Relaxed structures from a DFT study of monolayer MoS2 on a polar monolayer of CuInP2Se6; 2×2 on 1×1 cells, the polar layer strained to fit

They can include metastable forms, forms that only their symmetry keeps from distorting, and reference structures, such as a clean host or a free molecule. Many lattices were held, and may come from another functional.

A free-standing sheet (1 Cu, 1 In, 2 P and 6 Se atoms), relaxed in r2SCAN+rVV10:
10
Lattice="5.4927 -3.1712 0 5.4927 3.1712 0 0 0 18" pbc="T T F"
Se 5.344 -1.081 7.243
Se 1.885 -0.916 7.243
Se 3.757 1.997 7.243
P 0 0 7.823
In 7.324 0 8.728
P 0 0 10.075
Cu 3.662 0 10.296
Se 7.217 -1.975 10.763
Se 9.087 0.895 10.763
Se 5.666 1.08 10.763

A free-standing sheet (1 Cu, 1 In, 2 P and 6 Se atoms), relaxed in rev-vdW-DF2:
10
Lattice="5.4788 -3.1632 0 5.4788 3.1632 0 0 0 18" pbc="T T F"
Se 5.275 -1.05 7.225
Se 1.932 -0.88 7.225
Se 3.75 1.93 7.225
P 0 0 7.806
In 7.305 0 8.695
P 0 0 10.08
Cu 3.653 0 10.318
Se 7.203 -1.933 10.783
Se 9.03 0.878 10.783
Se 5.682 1.055 10.783

A free-standing sheet (1 Cu, 1 In, 4 Mo, 2 P, 8 S and 6 Se atoms), loosely relaxed in rev-vdW-DF2:
22
Lattice="5.4788 -3.1632 0 5.4788 3.1632 0 0 0 24" pbc="T T F"
Se 5.583 -1.241 6.996
Se 9.24 -0.871 6.996
Se 7.092 2.112 6.996
P 7.305 0 7.58
In 3.653 0 8.445
P 7.305 0 9.86
Cu 0 0 10.166
Se 3.542 -1.912 10.556
Se 5.363 0.861 10.556
Se 2.052 1.051 10.556
S 6.385 -1.577 13.867
S 3.653 0 13.863
S 9.131 -0.008 13.867
S 6.399 1.585 13.867
Mo 2.743 -1.583 15.438
Mo 0 0 15.438
Mo 5.478 0.004 15.438
Mo 2.736 1.579 15.438
S 6.389 -1.58 17.009
S 3.653 0 17.009
S 9.131 -0.004 17.009
S 6.395 1.583 17.009

A free-standing sheet (1 Cu, 1 In, 4 Mo, 2 P, 8 S and 6 Se atoms), loosely relaxed in rev-vdW-DF2:
22
Lattice="5.4788 -3.1632 0 5.4788 3.1632 0 0 0 24" pbc="T T F"
Se 5.576 -1.237 7.015
Se 9.241 -0.878 7.015
Se 7.098 2.116 7.015
P 7.305 0 7.586
In 3.653 0 8.484
P 7.305 0 9.86
Cu 0 0 10.189
Se 3.536 -1.926 10.585
Se 5.379 0.862 10.585
Se 2.043 1.064 10.585
S 7.305 0 13.847
S 4.576 -1.578 13.855
S 1.824 -0.01 13.855
S 4.558 1.588 13.855
Mo 6.397 -1.583 15.425
Mo 3.653 0 15.424
Mo 9.13 0.005 15.425
Mo 6.388 1.578 15.425
S 4.57 -1.579 16.996
S 1.827 -0.005 16.996
S 7.305 0 16.996
S 4.562 1.584 16.996

A free-standing sheet (1 Cu, 1 In, 4 Mo, 2 P, 8 S and 6 Se atoms), loosely relaxed in rev-vdW-DF2:
22
Lattice="5.4788 -3.1632 0 5.4788 3.1632 0 0 0 24" pbc="T T F"
Se 5.581 -1.237 6.914
Se 9.238 -0.875 6.914
Se 7.096 2.112 6.914
P 7.305 0 7.499
In 3.653 0 8.368
P 7.305 0 9.778
Cu 0 0 10.062
Se 3.55 -1.922 10.474
Se 5.368 0.872 10.474
Se 2.039 1.05 10.474
S 8.223 -1.578 13.947
S 0 0 13.939
S 5.479 -0.006 13.947
S 8.213 1.584 13.947
Mo 4.563 -1.583 15.516
Mo 1.826 0.003 15.516
Mo 7.305 0 15.518
Mo 4.568 1.58 15.516
S 2.737 -1.58 17.088
S 0 0 17.086
S 5.478 -0.003 17.088
S 2.742 1.582 17.088

A free-standing sheet (1 Cu, 1 In, 4 Mo, 2 P, 8 S and 6 Se atoms), loosely relaxed in rev-vdW-DF2:
22
Lattice="5.4788 -3.1632 0 5.4788 3.1632 0 0 0 24" pbc="T T F"
Se 5.581 -1.237 6.913
Se 9.238 -0.875 6.913
Se 7.096 2.112 6.913
P 7.305 0 7.498
In 3.653 0 8.368
P 7.305 0 9.776
Cu 0 0 10.069
Se 3.548 -1.923 10.475
Se 5.37 0.871 10.475
Se 2.04 1.051 10.475
S 2.734 -1.579 13.946
S 0 0 13.938
S 5.479 -0.006 13.946
S 2.744 1.585 13.946
Mo 6.394 -1.583 15.515
Mo 3.653 0 15.517
Mo 9.131 0.003 15.515
Mo 6.389 1.58 15.515
S 2.737 -1.581 17.087
S 0 0 17.085
S 5.479 -0.003 17.087
S 2.741 1.583 17.087

A free-standing sheet (1 Cu, 1 In, 4 Mo, 2 P, 8 S and 6 Se atoms), loosely relaxed in rev-vdW-DF2:
22
Lattice="5.4788 -3.1632 0 5.4788 3.1632 0 0 0 24" pbc="T T F"
Se 5.584 -1.241 6.993
Se 9.241 -0.87 6.993
Se 7.091 2.111 6.993
P 7.305 0 7.578
In 3.653 0 8.44
P 7.305 0 9.858
Cu 0 0 10.162
Se 3.543 -1.911 10.551
Se 5.362 0.861 10.551
Se 2.052 1.05 10.551
S 6.385 -1.579 13.87
S 3.653 0 13.867
S 9.132 -0.008 13.87
S 6.398 1.586 13.87
Mo 4.562 -1.583 15.441
Mo 1.827 0.004 15.441
Mo 7.305 0 15.44
Mo 4.569 1.579 15.441
S 6.389 -1.579 17.012
S 3.653 0 17.012
S 9.131 -0.004 17.012
S 6.395 1.583 17.012

A free-standing sheet (1 Cu, 1 In, 4 Mo, 2 P, 8 S and 6 Se atoms), relaxed in r2SCAN+rVV10:
22
Lattice="5.4927 -3.1712 0 5.4927 3.1712 0 0 0 24" pbc="T T F"
Se 5.589 -1.178 6.997
Se 9.211 -0.913 6.997
Se 7.17 2.091 6.997
P 7.324 0 7.573
In 3.662 0 8.474
P 7.324 0 9.825
Cu 0 0 10.158
Se 3.542 -1.964 10.527
Se 5.423 0.878 10.527
Se 2.021 1.086 10.527
S 4.584 -1.582 13.887
S 1.83 -0.008 13.887
S 7.324 0 13.881
S 4.571 1.59 13.887
Mo 8.235 -1.587 15.444
Mo 0 0 15.446
Mo 5.493 0.004 15.444
Mo 8.242 1.583 15.444
S 4.58 -1.583 17.003
S 1.832 -0.003 17.003
S 7.324 0 17.002
S 4.574 1.587 17.003

A free-standing sheet (1 Cu, 1 In, 4 Mo, 2 P, 8 S and 6 Se atoms), loosely relaxed in rev-vdW-DF2:
22
Lattice="5.4788 -3.1632 0 5.4788 3.1632 0 0 0 24" pbc="T T F"
Se 3.856 -2.111 6.99
Se 1.723 0.879 6.99
Se 5.379 1.232 6.99
Cu 7.305 0 7.465
P 3.653 0 7.685
In 0 0 9.084
P 3.653 0 9.96
Se 8.93 -1.055 10.561
Se 5.579 -0.88 10.561
Se 7.406 1.935 10.561
S 6.401 -1.585 13.88
S 3.653 0 13.874
S 9.13 0.01 13.88
S 6.384 1.575 13.88
Mo 0 0 15.449
Mo 2.735 -1.578 15.45
Mo 5.478 -0.005 15.45
Mo 2.744 1.583 15.45
S 6.395 -1.584 17.021
S 3.653 0 17.022
S 9.132 0.004 17.021
S 6.388 1.58 17.021

A free-standing sheet (1 Cu, 1 In, 4 Mo, 2 P, 8 S and 6 Se atoms), loosely relaxed in rev-vdW-DF2:
22
Lattice="5.4788 -3.1632 0 5.4788 3.1632 0 0 0 24" pbc="T T F"
Se 3.857 -2.108 6.954
Se 1.725 0.877 6.954
Se 5.376 1.231 6.954
Cu 7.305 0 7.419
P 3.653 0 7.656
In 0 0 9.043
P 3.653 0 9.938
Se 8.907 -1.042 10.504
Se 5.601 -0.867 10.504
Se 7.406 1.909 10.504
S 4.558 -1.587 13.91
S 1.825 0.01 13.91
S 7.305 0 13.903
S 4.575 1.577 13.91
Mo 6.387 -1.579 15.48
Mo 3.653 0 15.481
Mo 9.131 -0.005 15.48
Mo 6.396 1.584 15.48
S 4.562 -1.584 17.052
S 1.826 0.004 17.052
S 7.305 0 17.051
S 4.569 1.58 17.052

A free-standing sheet (1 Cu, 1 In, 4 Mo, 2 P, 8 S and 6 Se atoms), loosely relaxed in rev-vdW-DF2:
22
Lattice="5.4788 -3.1632 0 5.4788 3.1632 0 0 0 24" pbc="T T F"
Se 3.852 -2.106 6.94
Se 1.728 0.88 6.94
Se 5.377 1.226 6.94
Cu 7.305 0 7.418
P 3.653 0 7.648
In 0 0 9.021
P 3.653 0 9.932
Se 8.942 -1.043 10.512
Se 5.583 -0.896 10.512
Se 7.39 1.939 10.512
S 2.747 -1.586 13.925
S 0 0 13.912
S 5.479 0.009 13.925
S 2.731 1.577 13.925
Mo 4.57 -1.581 15.493
Mo 1.825 -0.005 15.493
Mo 7.305 0 15.496
Mo 4.562 1.585 15.493
S 2.743 -1.583 17.065
S 0 0 17.064
S 5.478 0.004 17.065
S 2.737 1.579 17.065

A free-standing sheet (1 Cu, 1 In, 4 Mo, 2 P, 8 S and 6 Se atoms), loosely relaxed in rev-vdW-DF2:
22
Lattice="5.4788 -3.1632 0 5.4788 3.1632 0 0 0 24" pbc="T T F"
Se 3.857 -2.109 6.956
Se 1.724 0.877 6.956
Se 5.376 1.231 6.956
Cu 7.305 0 7.421
P 3.653 0 7.657
In 0 0 9.047
P 3.653 0 9.938
Se 8.907 -1.044 10.506
Se 5.6 -0.865 10.506
Se 7.408 1.909 10.506
S 4.557 -1.587 13.908
S 1.826 0.01 13.908
S 7.305 0 13.901
S 4.575 1.576 13.908
Mo 2.735 -1.579 15.478
Mo 0 0 15.48
Mo 5.479 -0.005 15.478
Mo 2.744 1.584 15.478
S 7.305 0 17.048
S 4.562 -1.583 17.05
S 1.827 0.004 17.05
S 4.569 1.579 17.05

A free-standing sheet (1 Cu, 1 In, 4 Mo, 2 P, 8 S and 6 Se atoms), loosely relaxed in rev-vdW-DF2:
22
Lattice="5.4788 -3.1632 0 5.4788 3.1632 0 0 0 24" pbc="T T F"
Se 3.853 -2.106 6.938
Se 1.729 0.88 6.938
Se 5.376 1.226 6.938
Cu 7.305 0 7.414
P 3.653 0 7.646
In 0 0 9.018
P 3.653 0 9.931
Se 8.94 -1.042 10.507
Se 5.585 -0.895 10.507
Se 7.39 1.937 10.507
S 8.21 -1.585 13.928
S 0 0 13.915
S 5.48 0.009 13.928
S 8.226 1.576 13.928
Mo 6.387 -1.581 15.496
Mo 3.653 0 15.497
Mo 9.133 -0.005 15.496
Mo 6.395 1.585 15.496
S 2.743 -1.584 17.067
S 0 0 17.067
S 5.479 0.004 17.067
S 2.736 1.58 17.067

A free-standing sheet (1 Cu, 1 In, 4 Mo, 2 P, 8 S and 6 Se atoms), relaxed in r2SCAN+rVV10:
22
Lattice="5.4927 -3.1712 0 5.4927 3.1712 0 0 0 24" pbc="T T F"
Se 3.834 -2.093 6.977
Se 1.763 0.897 6.977
Se 5.388 1.196 6.977
Cu 7.324 0 7.456
P 3.662 0 7.659
In 0 0 9.015
P 3.662 0 9.91
Se 9.01 -1.085 10.506
Se 5.541 -0.918 10.506
Se 7.42 2.003 10.506
S 6.416 -1.59 13.911
S 3.662 0 13.905
S 9.155 0.009 13.911
S 6.4 1.581 13.911
Mo 4.581 -1.583 15.468
Mo 1.831 -0.004 15.468
Mo 7.324 0 15.469
Mo 4.573 1.587 15.468
S 6.411 -1.588 17.027
S 3.662 0 17.026
S 9.155 0.004 17.027
S 6.405 1.584 17.027

A free-standing sheet (1 Cu, 1 In, 4 Mo, 2 P, 8 S and 6 Se atoms), relaxed in rev-vdW-DF2:
22
Lattice="5.4788 -3.1632 0 5.4788 3.1632 0 0 0 24" pbc="T T F"
Se 5.577 -1.236 7.005
Se 9.24 -0.879 7.005
Se 7.098 2.115 7.005
P 7.305 0 7.578
In 3.653 0 8.472
P 7.305 0 9.853
Cu 0 0 10.2
Se 3.537 -1.924 10.577
Se 5.376 0.861 10.577
Se 2.044 1.062 10.577
S 4.573 -1.577 13.86
S 1.826 -0.009 13.86
S 7.305 0 13.853
S 4.558 1.586 13.86
Mo 8.214 -1.583 15.43
Mo 0 0 15.432
Mo 5.48 0.005 15.43
Mo 8.222 1.578 15.43
S 4.569 -1.579 17.002
S 1.827 -0.004 17.002
S 7.305 0 17.001
S 4.562 1.583 17.002

A free-standing sheet (1 Cu, 1 In, 4 Mo, 2 P, 8 S and 6 Se atoms), relaxed in rev-vdW-DF2:
22
Lattice="5.4788 -3.1632 0 5.4788 3.1632 0 0 0 24" pbc="T T F"
Se 3.855 -2.111 6.982
Se 1.723 0.88 6.982
Se 5.379 1.231 6.982
Cu 7.305 0 7.458
P 3.653 0 7.677
In 0 0 9.074
P 3.653 0 9.952
Se 8.934 -1.055 10.553
Se 5.577 -0.883 10.553
Se 7.405 1.938 10.553
S 6.4 -1.587 13.887
S 3.653 0 13.88
S 9.132 0.01 13.887
S 6.383 1.577 13.887
Mo 4.57 -1.578 15.456
Mo 1.827 -0.005 15.456
Mo 7.305 0 15.458
Mo 4.561 1.583 15.456
S 6.395 -1.584 17.028
S 3.653 0 17.028
S 9.132 0.004 17.028
S 6.388 1.58 17.028

A free-standing sheet (1 Cu, 1 In, 2 P and 6 Se atoms), relaxed in optB86b-vdW:
10
Lattice="5.4751 -3.1611 0 5.4751 3.1611 0 0 0 18" pbc="T T F"
Se 5.272 -1.046 7.231
Se 1.933 -0.882 7.231
Se 3.745 1.928 7.231
P 0 0 7.809
In 7.3 0 8.706
P 0 0 10.081
Cu 3.65 0 10.263
Se 7.204 -1.937 10.781
Se 9.026 0.885 10.781
Se 5.671 1.052 10.781

A free-standing sheet (1 Cu, 1 In, 4 Mo, 2 P, 8 S and 6 Se atoms), relaxed in optB86b-vdW:
22
Lattice="5.4751 -3.1611 0 5.4751 3.1611 0 0 0 24" pbc="T T F"
Se 5.571 -1.237 7.002
Se 9.235 -0.879 7.002
Se 7.094 2.115 7.002
P 7.3 0 7.574
In 3.65 0 8.47
P 7.3 0 9.846
Cu 0 0 10.166
Se 3.537 -1.924 10.568
Se 5.373 0.864 10.568
Se 2.04 1.06 10.568
S 4.571 -1.576 13.858
S 1.825 -0.009 13.858
S 7.3 0 13.851
S 4.555 1.585 13.858
Mo 8.208 -1.582 15.428
Mo 0 0 15.43
Mo 5.476 0.005 15.428
Mo 8.216 1.577 15.428
S 4.566 -1.578 17
S 1.826 -0.004 17
S 7.3 0 17
S 4.559 1.582 17

A free-standing sheet (1 Cu, 1 In, 4 Mo, 2 P, 8 S and 6 Se atoms), relaxed in optB86b-vdW:
22
Lattice="5.4751 -3.1611 0 5.4751 3.1611 0 0 0 24" pbc="T T F"
Se 3.846 -2.111 6.981
Se 1.724 0.886 6.981
Se 5.381 1.225 6.981
Cu 7.3 0 7.509
P 3.65 0 7.674
In 0 0 9.061
P 3.65 0 9.946
Se 8.927 -1.052 10.544
Se 5.576 -0.883 10.544
Se 7.398 1.935 10.544
S 6.396 -1.586 13.886
S 3.65 0 13.88
S 9.126 0.009 13.886
S 6.379 1.576 13.886
Mo 4.566 -1.577 15.456
Mo 1.826 -0.005 15.456
Mo 7.3 0 15.458
Mo 4.558 1.582 15.456
S 6.391 -1.583 17.028
S 3.65 0 17.028
S 9.126 0.004 17.028
S 6.384 1.579 17.028
